Relaxed structures from a DFT study of Sb on Sn's site in free-standing monolayer SnS (puckered)

They can include metastable forms and reference structures, such as a clean host or a free molecule. Learned potentials proposed many of the starting structures, and made any amorphous part.

A slab (S50SbSn49, charge +2, net moment 1 μB), relaxed in r2SCAN+rVV10:
100
Lattice="19.7938 0 0 0 21.7673 0 0 0 19" pbc="T T F"
Sn 7.918 0.015 8.038
Sn 15.837 0.016 8.044
Sn 7.957 4.362 7.997
Sn 11.878 4.351 8.022
Sn 15.799 4.361 8.002
Sn 4.035 4.453 7.982
Sn 19.716 4.461 7.984
Sn -0.001 8.724 8.031
Sn 3.959 8.721 8.029
Sn 7.923 8.698 8.042
Sn 11.875 8.696 8.049
Sn 15.829 8.697 8.043
Sn 3.964 13.033 8.023
Sn 7.924 13.039 8.034
Sn 11.878 13.03 8.043
Sn 15.83 13.038 8.036
Sn 19.79 13.034 8.024
Sn 3.962 17.371 8.03
Sn 19.789 17.37 8.032
Sn 0.006 21.733 7.971
Sn 3.954 21.729 7.963
Sn 11.877 21.758 8.036
Sn 7.918 17.404 8.056
Sn 11.877 17.427 8.068
Sn 15.836 17.406 8.058
S 1.982 2.664 8.343
S 5.945 2.657 8.42
S 17.812 2.659 8.428
S 9.906 2.617 8.468
S 13.849 2.617 8.472
S 1.98 6.982 8.455
S 5.928 6.955 8.471
S 9.894 6.964 8.489
S 13.858 6.966 8.491
S 17.828 6.953 8.472
S 1.98 11.301 8.472
S 5.948 11.308 8.481
S 9.9 11.296 8.485
S 13.856 11.292 8.485
S 17.808 11.306 8.48
S 1.979 15.655 8.478
S 5.946 15.661 8.486
S 9.898 15.694 8.499
S 13.856 15.695 8.499
S 17.806 15.66 8.488
S 1.979 20.028 8.464
S 9.88 20.045 8.5
S 13.874 20.045 8.499
S 5.911 20.067 8.505
S 17.842 20.068 8.51
S 3.897 0.544 10.514
S 0.073 0.551 10.524
S 0.02 4.777 10.533
S 3.943 4.777 10.531
S 7.911 4.781 10.547
S 11.876 0.443 10.573
S 7.892 0.494 10.569
S 15.86 0.492 10.575
S 11.877 4.796 10.561
S 15.843 4.783 10.551
S 0.001 9.136 10.572
S 3.962 9.136 10.571
S 7.908 9.121 10.578
S 11.875 9.122 10.588
S 15.848 9.118 10.58
S 3.962 13.476 10.562
S 7.928 13.485 10.573
S 11.878 13.485 10.579
S 15.826 13.481 10.574
S 19.792 13.475 10.564
S 0.004 17.829 10.569
S 3.954 17.83 10.567
S 7.899 17.867 10.595
S 11.875 17.879 10.603
S 15.853 17.865 10.597
Sb 1.99 2.174 10.728
Sn 9.904 2.181 11.008
Sn 13.849 2.181 11.012
Sn 5.978 2.299 10.963
Sn 17.778 2.294 10.971
Sn 1.976 6.541 10.99
Sn 5.94 6.519 11.007
Sn 9.903 6.52 11.025
Sn 13.851 6.521 11.027
Sn 17.811 6.521 11.008
Sn 1.981 10.873 11.012
Sn 5.937 10.869 11.019
Sn 9.891 10.856 11.023
Sn 13.861 10.854 11.023
Sn 17.816 10.87 11.019
Sn 1.979 15.197 11.017
Sn 5.942 15.202 11.022
Sn 9.902 15.215 11.03
Sn 13.854 15.215 11.03
Sn 17.812 15.2 11.023
Sn 1.978 19.539 11.004
Sn 5.928 19.556 11.031
Sn 9.894 19.605 11.037
Sn 13.859 19.603 11.037
Sn 17.825 19.555 11.035

A slab (S50SbSn49, charge +1), relaxed in r2SCAN+rVV10:
100
Lattice="19.7938 0 0 0 21.7673 0 0 0 19" pbc="T T F"
Sn 7.921 0.022 8.044
Sn 15.832 0.022 8.043
Sn 7.962 4.368 8.007
Sn 11.877 4.351 8.028
Sn 15.791 4.367 8.006
Sn 4.04 4.47 7.992
Sn 19.711 4.474 7.992
Sn -0.001 8.729 8.032
Sn 3.96 8.728 8.03
Sn 7.927 8.698 8.039
Sn 11.876 8.697 8.048
Sn 15.827 8.698 8.041
Sn 3.964 13.034 8.037
Sn 19.789 13.035 8.039
Sn 3.963 17.366 8.032
Sn 19.789 17.366 8.032
Sn 0.004 21.74 7.969
Sn 3.954 21.739 7.972
Sn 11.877 21.76 8.039
Sn 7.925 13.04 8.051
Sn 11.878 13.029 8.062
Sn 15.829 13.04 8.053
Sn 7.919 17.4 8.057
Sn 11.877 17.425 8.067
Sn 15.835 17.4 8.059
S 1.978 2.676 8.332
S 5.942 2.663 8.424
S 17.81 2.664 8.422
S 1.979 20.028 8.447
S 9.905 2.613 8.471
S 13.848 2.613 8.471
S 1.979 6.984 8.454
S 5.926 6.952 8.464
S 9.896 6.96 8.482
S 13.858 6.961 8.483
S 17.828 6.951 8.467
S 1.98 11.299 8.476
S 5.948 11.305 8.48
S 9.901 11.293 8.49
S 13.855 11.291 8.49
S 17.806 11.305 8.483
S 1.979 15.647 8.474
S 5.946 15.652 8.485
S 9.897 15.689 8.5
S 13.858 15.69 8.502
S 17.807 15.652 8.487
S 9.878 20.042 8.489
S 13.875 20.042 8.488
S 5.906 20.071 8.497
S 17.846 20.071 8.496
S 0.073 0.558 10.517
S 3.885 0.555 10.52
S 0.018 4.786 10.535
S 3.944 4.786 10.532
S 11.877 0.436 10.573
S 7.892 0.488 10.572
S 15.863 0.488 10.571
S 7.911 4.782 10.552
S 11.877 4.79 10.565
S 15.844 4.782 10.552
S 0 9.132 10.57
S 3.962 9.131 10.568
S 7.908 9.113 10.575
S 11.877 9.114 10.588
S 15.847 9.113 10.578
S 0 13.47 10.574
S 3.961 13.47 10.572
S 7.927 13.479 10.586
S 11.878 13.482 10.594
S 15.827 13.479 10.588
S 0.006 17.831 10.566
S 3.955 17.83 10.565
S 7.895 17.868 10.594
S 11.877 17.881 10.6
S 15.858 17.87 10.596
Sb 1.979 2.191 10.715
Sn 9.908 2.181 11.01
Sn 13.845 2.181 11.01
Sn 5.986 2.302 10.964
Sn 17.767 2.303 10.96
Sn 5.946 6.532 10.997
Sn 9.905 6.522 11.015
Sn 13.847 6.523 11.015
Sn 17.808 6.532 10.999
Sn 1.981 6.552 10.983
Sn 9.893 10.85 11.023
Sn 13.86 10.849 11.024
Sn 1.981 10.872 11.012
Sn 5.939 10.866 11.015
Sn 17.815 10.867 11.017
Sn 1.98 15.199 11.012
Sn 5.94 15.202 11.018
Sn 9.9 15.215 11.029
Sn 13.854 15.216 11.031
Sn 17.814 15.201 11.021
Sn 1.98 19.543 10.984
Sn 5.931 19.562 11.019
Sn 9.894 19.608 11.023
Sn 13.858 19.609 11.023
Sn 17.823 19.564 11.018

A slab (S50SbSn49, net moment 1 μB), relaxed in r2SCAN+rVV10:
100
Lattice="19.7938 0 0 0 21.7673 0 0 0 19" pbc="T T F"
Sn 15.803 17.4 7.947
Sn 11.854 0.018 8.03
Sn 3.964 8.738 8.006
Sn 7.961 8.728 7.979
Sn 11.906 8.686 8.011
Sn 15.868 8.659 8.035
Sn 19.786 8.705 8.028
Sn 7.931 13.035 7.954
Sn 11.899 13.043 7.952
Sn 3.954 13.051 7.971
Sn 15.835 13.059 7.962
Sn 19.783 13.062 7.975
Sn 3.96 17.399 7.994
Sn 7.907 17.395 7.981
Sn 11.851 17.386 7.951
Sn 19.789 17.418 7.978
Sn 15.797 21.731 8.007
Sn 3.935 21.764 8.043
Sn 7.899 0.054 8.065
Sn 15.864 4.329 8.101
Sn 7.935 4.39 8.061
Sn 11.896 4.357 8.052
Sn 4 4.466 8.087
Sn 19.723 21.7 8.082
Sn 19.785 4.375 8.169
S 5.958 7.01 8.438
S 1.971 11.322 8.418
S 5.936 11.316 8.405
S 9.907 11.301 8.397
S 13.878 11.307 8.402
S 17.809 11.334 8.424
S 13.793 15.63 8.358
S 1.983 15.675 8.41
S 5.942 15.652 8.403
S 9.867 15.661 8.39
S 17.817 15.686 8.383
S 17.731 19.926 8.37
S 13.817 20.025 8.422
S 9.858 20.068 8.441
S 9.898 2.641 8.487
S 13.865 2.613 8.493
S 17.855 2.602 8.545
S 5.917 2.682 8.507
S 13.883 6.947 8.475
S 17.854 6.918 8.512
S 1.977 7.01 8.485
S 9.915 6.966 8.46
S 1.992 20.017 8.45
S 5.914 20.08 8.494
S 2.037 2.63 8.608
S 15.811 0.384 10.548
S 3.966 9.187 10.532
S 7.936 9.176 10.504
S 11.898 9.161 10.531
S 15.853 9.152 10.549
S 19.784 9.185 10.55
S 3.957 13.492 10.501
S 7.921 13.475 10.483
S 11.868 13.478 10.478
S 15.829 13.534 10.485
S 19.787 13.515 10.5
S 3.975 17.81 10.527
S 7.913 17.833 10.517
S 11.837 17.832 10.483
S 15.769 17.768 10.464
S 0 17.856 10.511
S 19.635 0.138 10.606
S 3.97 0.432 10.62
S 11.862 0.433 10.566
S 7.906 0.489 10.597
S 7.919 4.834 10.587
S 11.893 4.804 10.582
S 15.852 4.785 10.627
S 4.004 4.955 10.596
S 0.063 4.803 10.684
Sn 5.959 10.914 10.943
Sn 9.922 10.911 10.935
Sn 13.87 10.898 10.94
Sn 1.978 15.233 10.939
Sn 5.944 15.213 10.933
Sn 9.904 15.201 10.924
Sn 13.854 15.267 10.901
Sn 17.8 15.271 10.919
Sn 13.858 19.512 10.946
Sn 17.835 19.638 10.938
Sn 17.848 2.015 11.048
Sn 13.86 2.137 11.013
Sb 2.234 2.208 10.999
Sn 9.914 2.191 11.016
Sn 5.96 2.254 11.03
Sn 13.881 6.529 11.013
Sn 1.999 6.636 11.028
Sn 9.922 6.55 10.997
Sn 5.99 6.662 10.988
Sn 1.976 10.923 10.954
Sn 17.808 10.917 10.96
Sn 5.944 19.518 10.999
Sn 1.971 19.562 10.978
Sn 9.895 19.576 10.958
Sn 17.837 6.513 11.053

A slab (S50SbSn49, net moment 1 μB), relaxed in r2SCAN+rVV10:
100
Lattice="19.7938 0 0 0 21.7673 0 0 0 19" pbc="T T F"
Sn 0.034 4.29 7.927
Sn 3.926 4.289 7.925
Sn 0.048 0.046 8.027
Sn 3.913 0.046 8.029
Sn 7.906 4.318 8.025
Sn 15.846 4.318 8.025
Sn 0.005 8.685 8.026
Sn 3.954 8.687 8.027
Sn 7.896 0.002 8.096
Sn 15.857 0.003 8.096
S 1.98 2.565 8.099
Sn 11.876 4.343 8.055
Sn 7.911 8.701 8.06
Sn 11.877 8.685 8.07
Sn 15.843 8.701 8.061
Sn 3.962 13.058 8.069
Sn 7.925 13.059 8.09
Sn 11.878 13.062 8.102
Sn 15.83 13.059 8.091
Sn 19.791 13.059 8.069
Sn 3.964 17.414 8.087
Sn 7.913 17.433 8.115
Sn 11.877 17.443 8.124
Sn 15.841 17.434 8.115
Sn 19.789 17.416 8.088
Sn 11.876 21.749 8.09
S 1.98 6.943 8.431
S 5.928 2.569 8.451
S 9.899 2.609 8.494
S 13.855 2.61 8.494
S 17.825 2.57 8.45
S 5.941 6.968 8.453
S 9.887 6.952 8.48
S 13.867 6.952 8.48
S 17.813 6.967 8.455
S 1.98 11.327 8.483
S 5.945 11.324 8.494
S 9.908 11.322 8.515
S 13.847 11.321 8.515
S 17.809 11.325 8.494
S 1.98 15.684 8.51
S 5.945 15.682 8.527
S 9.891 15.709 8.545
S 13.864 15.709 8.545
S 17.809 15.683 8.528
S 1.98 20.045 8.5
S 9.888 20.03 8.547
S 13.866 20.031 8.547
S 5.898 20.081 8.56
S 17.856 20.081 8.559
S 0.033 4.71 10.501
S 3.927 4.711 10.498
S 11.877 0.449 10.615
S 0.091 0.514 10.602
S 3.869 0.514 10.605
S 7.899 0.475 10.621
S 15.855 0.475 10.621
S 7.888 4.766 10.555
S 11.877 4.797 10.583
S 15.865 4.766 10.555
S 0.006 9.125 10.559
S 3.954 9.125 10.56
S 7.913 9.127 10.595
S 11.877 9.108 10.604
S 15.841 9.128 10.596
S 0.002 13.49 10.601
S 3.958 13.49 10.601
S 7.922 13.49 10.622
S 11.878 13.509 10.632
S 15.833 13.49 10.623
S 0.006 17.849 10.621
S 3.955 17.847 10.619
S 7.9 17.875 10.651
S 11.877 17.873 10.659
S 15.853 17.876 10.651
Sb 1.979 2.094 11.049
Sn 9.894 2.186 11.03
Sn 13.857 2.186 11.03
Sn 5.937 2.263 10.998
Sn 17.815 2.265 10.997
Sn 1.98 6.446 10.959
Sn 5.881 6.474 10.969
Sn 9.88 6.513 11.005
Sn 13.872 6.514 11.005
Sn 17.872 6.473 10.971
Sn 1.98 10.852 11.008
Sn 5.926 10.854 11.019
Sn 9.893 10.851 11.038
Sn 13.861 10.851 11.039
Sn 17.829 10.855 11.02
Sn 1.98 15.222 11.038
Sn 1.981 19.583 11.037
Sn 5.935 15.216 11.051
Sn 9.894 15.23 11.067
Sn 13.861 15.231 11.067
Sn 17.819 15.217 11.052
Sn 5.927 19.58 11.074
Sn 9.894 19.61 11.075
Sn 13.859 19.611 11.075
Sn 17.826 19.582 11.073

A slab (S50SbSn49, net moment 1 μB), relaxed in r2SCAN+rVV10:
100
Lattice="19.7938 0 0 0 21.7673 0 0 0 19" pbc="T T F"
Sn 7.927 13.029 7.944
Sn 11.896 13.038 7.941
Sn 11.847 17.384 7.94
Sn 15.8 17.396 7.935
Sn 11.85 0.025 8.03
Sn 3.96 8.738 8.013
Sn 7.957 8.727 7.981
Sn 11.904 8.686 8.012
Sn 15.868 8.657 8.039
Sn 19.786 8.703 8.037
Sn 3.951 13.048 7.966
Sn 15.834 13.056 7.954
Sn 19.783 13.061 7.972
Sn 3.956 17.403 7.989
Sn 7.901 17.395 7.971
Sn 19.787 17.422 7.974
Sn 15.793 21.734 8.01
Sn 3.932 0.008 8.052
Sn 7.895 0.062 8.066
Sn 15.861 4.331 8.112
Sn 7.932 4.395 8.068
Sn 11.894 4.361 8.059
Sn 3.998 4.473 8.102
Sn 19.715 21.701 8.092
Sn 19.782 4.377 8.182
S 13.788 15.628 8.347
S 5.954 7.009 8.447
S 1.969 11.32 8.419
S 5.932 11.312 8.402
S 9.901 11.294 8.389
S 13.875 11.306 8.396
S 17.808 11.332 8.422
S 1.98 15.678 8.405
S 5.936 15.655 8.393
S 9.862 15.661 8.378
S 17.816 15.689 8.377
S 17.724 19.926 8.372
S 13.813 20.031 8.418
S 9.854 20.075 8.437
S 9.896 2.646 8.496
S 13.862 2.616 8.502
S 5.916 2.688 8.517
S 13.882 6.947 8.481
S 17.854 6.917 8.523
S 1.975 7.008 8.497
S 9.913 6.967 8.465
S 1.99 20.025 8.456
S 5.91 20.088 8.492
S 2.033 2.634 8.617
S 17.852 2.604 8.558
S 3.964 9.191 10.538
S 7.933 9.179 10.505
S 11.896 9.168 10.529
S 3.955 13.495 10.494
S 7.918 13.476 10.472
S 11.863 13.476 10.464
S 15.824 13.536 10.476
S 19.783 13.519 10.495
S 3.973 17.809 10.522
S 7.91 17.832 10.506
S 11.833 17.829 10.471
S 15.762 17.762 10.452
S 19.791 17.854 10.51
S 19.619 0.126 10.617
S 3.972 0.439 10.632
S 11.86 0.432 10.569
S 15.804 0.381 10.554
S 7.907 0.49 10.6
S 7.919 4.839 10.596
S 11.89 4.808 10.589
S 15.848 4.788 10.638
S 4.001 4.957 10.611
S 15.85 9.157 10.551
S 19.783 9.191 10.556
S 0.061 4.807 10.699
Sn 5.96 10.921 10.942
Sn 9.921 10.917 10.929
Sn 13.869 10.906 10.937
Sn 1.974 15.236 10.934
Sn 5.941 15.216 10.924
Sn 9.903 15.2 10.912
Sn 13.849 15.269 10.891
Sn 17.794 15.275 10.914
Sn 13.854 19.506 10.94
Sn 17.826 19.631 10.939
Sn 13.856 2.135 11.021
Sb 2.226 2.207 11.008
Sn 9.914 2.191 11.023
Sn 5.968 2.255 11.039
Sn 13.877 6.533 11.02
Sn 1.997 6.641 11.04
Sn 9.92 6.555 11.003
Sn 5.988 6.665 10.997
Sn 1.975 10.931 10.957
Sn 17.805 10.924 10.96
Sn 5.942 19.516 10.995
Sn 1.967 19.555 10.981
Sn 9.892 19.574 10.951
Sn 17.841 2.01 11.06
Sn 17.833 6.516 11.065

A slab (S50SbSn49, net moment 1 μB), relaxed in HSE06:
100
Lattice="19.8228 0 0 0 22.1929 0 0 0 19" pbc="T T F"
Sn 0.039 4.348 7.935
Sn 3.925 4.347 7.935
Sn 0.052 0.041 8.07
Sn 3.915 0.04 8.07
S 1.982 2.636 8.07
Sn 7.916 4.381 8.053
Sn 11.894 4.411 8.086
Sn 15.871 4.381 8.053
Sn 0.004 8.839 8.05
Sn 3.96 8.839 8.051
Sn 11.893 8.836 8.099
Sn 7.922 8.855 8.088
Sn 15.864 8.856 8.088
Sn 3.967 13.299 8.104
Sn 7.936 13.3 8.126
Sn 11.893 13.303 8.136
Sn 15.85 13.3 8.126
Sn 19.819 13.3 8.104
Sn 3.97 17.738 8.126
Sn 19.817 17.738 8.126
Sn 7.908 22.188 8.136
Sn 11.894 22.159 8.13
Sn 15.88 22.188 8.136
Sn 7.925 17.761 8.153
Sn 11.894 17.776 8.169
Sn 15.863 17.762 8.154
S 5.938 2.626 8.428
S 17.849 2.627 8.428
S 1.982 7.093 8.403
S 5.949 7.121 8.432
S 17.837 7.121 8.432
S 9.914 2.676 8.479
S 13.874 2.675 8.479
S 9.9 7.102 8.459
S 13.886 7.103 8.459
S 1.982 11.568 8.467
S 5.954 11.563 8.478
S 9.921 11.56 8.502
S 13.865 11.56 8.502
S 17.833 11.564 8.478
S 1.982 16.006 8.501
S 5.953 16.006 8.518
S 9.905 16.037 8.537
S 13.883 16.037 8.537
S 17.834 16.006 8.518
S 9.901 20.44 8.54
S 13.887 20.44 8.54
S 1.983 20.461 8.494
S 5.905 20.499 8.552
S 17.884 20.499 8.551
S 0.032 4.815 10.5
S 3.931 4.814 10.5
S 0.099 0.546 10.636
S 3.87 0.542 10.635
S 11.894 0.477 10.645
S 7.894 4.869 10.575
S 11.894 4.909 10.605
S 15.893 4.87 10.575
S 0.005 9.316 10.575
S 3.958 9.315 10.576
S 7.924 9.32 10.615
S 11.893 9.297 10.625
S 15.863 9.32 10.614
S 0.001 13.768 10.628
S 3.963 13.768 10.628
S 7.931 13.769 10.649
S 15.855 13.769 10.649
S 0.006 18.217 10.649
S 3.959 18.217 10.648
S 7.909 0.511 10.652
S 15.881 0.511 10.652
S 11.893 13.79 10.658
S 7.909 18.245 10.679
S 11.894 18.244 10.695
S 15.878 18.246 10.68
Sn 1.982 6.55 10.919
Sn 5.881 6.578 10.936
Sn 17.905 6.579 10.937
Sn 9.912 2.22 11.009
Sn 13.877 2.219 11.009
Sn 5.949 2.305 10.967
Sn 17.842 2.305 10.966
Sn 9.89 6.623 10.975
Sn 13.897 6.624 10.975
Sn 1.982 11.044 10.981
Sn 5.932 11.047 10.992
Sn 9.907 11.043 11.015
Sn 13.878 11.042 11.014
Sn 17.855 11.048 10.993
Sn 1.982 15.501 11.02
Sn 5.943 15.497 11.033
Sn 9.906 15.512 11.048
Sn 13.881 15.512 11.049
Sn 17.844 15.497 11.033
Sn 1.983 19.953 11.019
Sb 1.986 2.113 11.065
Sn 5.934 19.953 11.056
Sn 9.907 19.981 11.059
Sn 13.881 19.981 11.059
Sn 17.855 19.953 11.056

A slab (S50SbSn49, charge -1), relaxed in r2SCAN+rVV10:
100
Lattice="19.7938 0 0 0 21.7673 0 0 0 19" pbc="T T F"
Sn 15.804 17.339 7.617
Sn 11.903 13.032 7.658
Sn 15.85 13.029 7.669
Sn 0.001 13.052 7.718
Sn 7.935 13.059 7.72
Sn 11.868 17.39 7.677
Sn 19.767 17.401 7.684
Sn 7.98 8.736 7.84
Sn 3.96 13.08 7.751
Sn 3.951 17.467 7.8
Sn 7.905 17.451 7.76
Sn 15.806 0.013 7.888
Sn 11.85 0.057 7.918
Sn 15.867 8.634 7.887
Sn 0.022 8.671 7.929
Sn 3.982 8.747 7.926
Sn 11.908 8.658 7.856
Sn 19.725 21.671 7.949
S 13.815 15.575 8.023
S 17.777 15.607 8.044
Sn 7.882 0.075 8.109
Sn 11.833 4.347 8.083
Sn 15.889 4.339 8.092
Sn 3.99 4.368 8.114
S 13.862 11.289 8.134
S 1.985 15.691 8.134
S 9.868 15.683 8.099
S 17.711 19.938 8.149
Sn 3.899 21.714 8.079
Sn 7.83 4.337 8.217
S 1.99 11.337 8.222
S 5.94 11.339 8.204
S 9.902 11.316 8.168
S 17.847 11.295 8.178
S 5.945 15.696 8.167
S 9.899 20.061 8.231
S 13.827 20.074 8.208
Sn 0.072 4.353 8.28
S 1.916 19.903 8.274
S 13.883 6.925 8.378
S 17.863 6.923 8.438
S 9.909 6.967 8.379
S 5.987 7.075 8.41
S 5.908 20.033 8.382
S 13.859 2.645 8.462
S 2.021 6.997 8.488
S 9.828 2.635 8.57
S 17.898 2.628 8.557
S 2.106 2.643 8.843
S 5.818 2.655 8.881
S 15.765 17.708 10.126
S 7.937 13.53 10.232
S 11.873 13.511 10.166
S 15.826 13.502 10.17
S 19.781 13.554 10.222
S 19.691 17.723 10.195
S 11.878 17.765 10.186
S 11.909 9.233 10.344
S 7.962 9.283 10.347
S 3.958 13.553 10.266
S 3.949 17.789 10.338
S 7.955 17.823 10.294
S 15.812 0.351 10.443
S 0.016 9.24 10.425
S 15.847 9.233 10.368
S 3.979 9.295 10.424
S 19.628 0.032 10.464
S 11.889 0.376 10.474
S 8.002 0.195 10.625
S 11.891 4.845 10.592
S 15.85 4.819 10.608
S 4.085 5.166 10.588
Sn 9.936 15.275 10.639
Sn 13.87 15.287 10.58
Sn 17.795 15.32 10.604
S 3.792 21.702 10.639
S 7.941 4.99 10.68
Sn 9.967 11.017 10.717
Sn 13.877 11.001 10.689
Sn 17.798 11.009 10.727
Sn 1.955 15.315 10.67
Sn 5.952 15.274 10.69
Sn 13.848 19.424 10.702
Sn 17.831 19.541 10.704
S 0.038 4.921 10.761
Sn 1.983 11.038 10.767
Sn 5.986 11.041 10.75
Sn 1.943 19.566 10.845
Sn 9.855 19.66 10.769
Sn 13.873 6.569 10.928
Sn 9.969 6.659 10.936
Sn 5.963 19.479 10.883
Sn 17.893 1.897 11.011
Sn 13.863 2.087 10.952
Sn 17.791 6.596 10.994
Sn 1.917 6.791 11.03
Sn 6.089 6.886 10.969
Sn 9.827 1.985 11.054
Sb 2.574 2.028 11.185
Sn 5.363 2.919 11.383

A slab (S50SbSn49, charge -2, net moment 1 μB), relaxed in r2SCAN+rVV10:
100
Lattice="19.7938 0 0 0 21.7673 0 0 0 19" pbc="T T F"
Sn 11.889 13.059 7.515
Sn 15.852 13.052 7.518
Sn 15.808 17.359 7.49
Sn 0.01 13.072 7.573
Sn 3.958 13.102 7.625
Sn 7.922 13.077 7.592
Sn 11.862 17.396 7.555
Sn 19.781 17.448 7.577
Sn 7.946 8.727 7.702
Sn 11.895 8.66 7.69
Sn 15.868 8.653 7.711
Sn 3.959 17.527 7.714
Sn 7.895 17.492 7.664
Sn 11.84 0.049 7.8
Sn 15.809 0.012 7.758
Sn 0.04 8.635 7.757
Sn 3.97 8.696 7.773
Sn 19.754 21.695 7.832
Sn 11.809 4.34 7.935
Sn 15.919 4.306 7.911
S 13.817 15.584 7.882
S 17.784 15.635 7.904
Sn 3.881 0.048 8.004
Sn 7.857 0.051 8.03
Sn 0.16 4.213 8.012
Sn 3.926 4.16 7.994
S 9.892 11.336 8.015
S 13.852 11.322 7.968
S 17.853 11.313 8.001
S 1.994 15.731 8.012
S 9.857 15.701 7.973
S 17.703 19.948 8.034
Sn 7.731 4.223 8.1
S 1.994 11.359 8.067
S 5.93 11.355 8.06
S 5.942 15.731 8.056
S 9.908 20.048 8.137
S 13.817 20.073 8.088
S 13.878 6.929 8.187
S 9.898 6.97 8.195
S 17.84 6.953 8.238
S 1.924 19.93 8.189
S 13.854 2.65 8.302
S 2.027 6.948 8.31
S 5.978 7.061 8.261
S 5.908 20.039 8.332
S 17.896 2.565 8.372
S 9.813 2.622 8.451
S 2.05 2.539 8.591
S 5.796 2.508 8.855
S 11.867 13.525 10.02
S 15.832 13.508 10.015
S 15.76 17.704 9.997
S 7.93 13.538 10.102
S 3.953 13.571 10.138
S 19.781 13.569 10.073
S 11.894 17.742 10.062
S 19.683 17.734 10.085
S 0.013 9.237 10.243
S 11.907 9.24 10.172
S 7.956 9.288 10.202
S 15.836 9.255 10.189
S 7.968 17.819 10.197
S 19.628 0.029 10.349
S 11.901 0.392 10.349
S 15.808 0.364 10.307
S 3.966 9.284 10.265
S 3.949 17.793 10.255
S 15.861 4.816 10.413
S 11.888 4.864 10.429
Sn 13.87 15.295 10.436
S 8.039 0.16 10.549
S 0.022 4.869 10.516
S 7.936 4.987 10.521
S 4.068 5.082 10.493
Sn 13.874 11.018 10.518
Sn 17.807 11.006 10.546
Sn 1.952 15.333 10.54
Sn 9.927 15.287 10.507
Sn 17.799 15.335 10.459
Sn 1.973 11.014 10.606
Sn 5.966 11.024 10.599
Sn 9.956 11.017 10.558
Sn 5.946 15.288 10.571
Sn 13.851 19.415 10.574
Sn 17.842 19.567 10.584
S 3.829 21.643 10.565
Sn 13.888 6.576 10.731
Sn 9.945 6.668 10.748
Sn 9.86 19.648 10.671
Sn 17.912 1.916 10.846
Sn 13.875 2.107 10.795
Sn 17.832 6.564 10.784
Sn 6.037 6.824 10.816
Sn 5.958 19.49 10.83
Sn 1.961 19.606 10.762
Sn 9.839 1.986 10.935
Sn 1.91 6.673 10.855
Sn 5.354 2.887 11.395
Sb 2.68 1.829 11.51

A slab (S50SbSn49, charge +1), relaxed in HSE06:
100
Lattice="19.8228 0 0 0 22.1929 0 0 0 19" pbc="T T F"
Sn 7.985 4.444 8.03
Sn 11.9 4.418 8.05
Sn 15.814 4.445 8.032
Sn 4.052 4.55 8.017
Sn 19.747 4.549 8.019
Sn 0.016 22.148 7.987
Sn 3.958 22.147 7.987
Sn 7.932 0.013 8.075
Sn 15.866 0.014 8.077
Sn -0.001 8.884 8.056
Sn 3.977 8.886 8.054
Sn 7.947 8.855 8.063
Sn 11.899 8.856 8.076
Sn 15.852 8.854 8.065
Sn 0 13.274 8.07
Sn 3.974 13.274 8.069
Sn 7.944 13.28 8.082
Sn 11.899 13.27 8.089
Sn 15.854 13.28 8.085
Sn 0 17.68 8.061
Sn 3.975 17.68 8.059
Sn 7.933 17.724 8.089
Sn 15.864 17.725 8.091
Sn 11.899 17.759 8.103
Sn 11.9 22.172 8.071
S 1.99 2.746 8.319
S 5.959 2.742 8.395
S 17.839 2.743 8.397
S 1.988 7.143 8.426
S 5.944 7.105 8.438
S 17.855 7.103 8.441
S 1.987 20.431 8.425
S 9.927 2.68 8.451
S 13.873 2.68 8.451
S 9.916 7.114 8.46
S 13.883 7.114 8.461
S 1.987 11.534 8.458
S 5.963 11.545 8.466
S 9.922 11.531 8.477
S 13.876 11.531 8.478
S 17.834 11.546 8.468
S 1.987 15.962 8.462
S 5.96 15.969 8.473
S 9.917 16.02 8.493
S 13.881 16.02 8.495
S 17.837 15.969 8.476
S 5.915 20.486 8.487
S 9.893 20.457 8.475
S 13.906 20.457 8.477
S 17.884 20.486 8.487
S 0.093 0.599 10.524
S 3.882 0.601 10.524
S 0.02 4.903 10.55
S 3.956 4.904 10.548
S 7.902 0.53 10.592
S 11.9 0.461 10.596
S 15.898 0.53 10.593
S 7.927 4.889 10.568
S 11.899 4.903 10.578
S 15.87 4.889 10.57
S 0.002 9.322 10.585
S 3.974 9.322 10.584
S 7.927 9.308 10.591
S 11.899 9.305 10.608
S 15.871 9.308 10.593
S 0.005 13.746 10.597
S 3.971 13.745 10.596
S 7.945 13.758 10.609
S 11.898 13.766 10.613
S 15.853 13.759 10.612
S 0.013 18.191 10.585
S 3.963 18.19 10.583
S 7.907 18.239 10.615
S 15.889 18.239 10.617
S 11.898 18.263 10.626
Sb 1.987 2.221 10.686
Sn 5.999 2.354 10.926
Sn 17.8 2.353 10.929
Sn 1.99 6.674 10.947
Sn 9.931 2.216 10.982
Sn 13.869 2.215 10.983
Sn 5.962 6.649 10.963
Sn 9.924 6.635 10.984
Sn 13.872 6.636 10.984
Sn 17.837 6.647 10.966
Sn 9.914 11.043 11
Sn 13.883 11.043 11.001
Sn 1.988 11.063 10.984
Sn 5.955 11.06 10.99
Sn 17.843 11.058 10.992
Sn 1.988 15.475 10.992
Sn 5.952 15.479 10.998
Sn 9.918 15.497 11.011
Sn 13.878 15.496 11.013
Sn 17.846 15.48 11
Sn 1.989 19.908 10.955
Sn 5.937 19.927 10.999
Sn 17.86 19.927 11
Sn 9.908 19.986 11
Sn 13.887 19.986 11.002
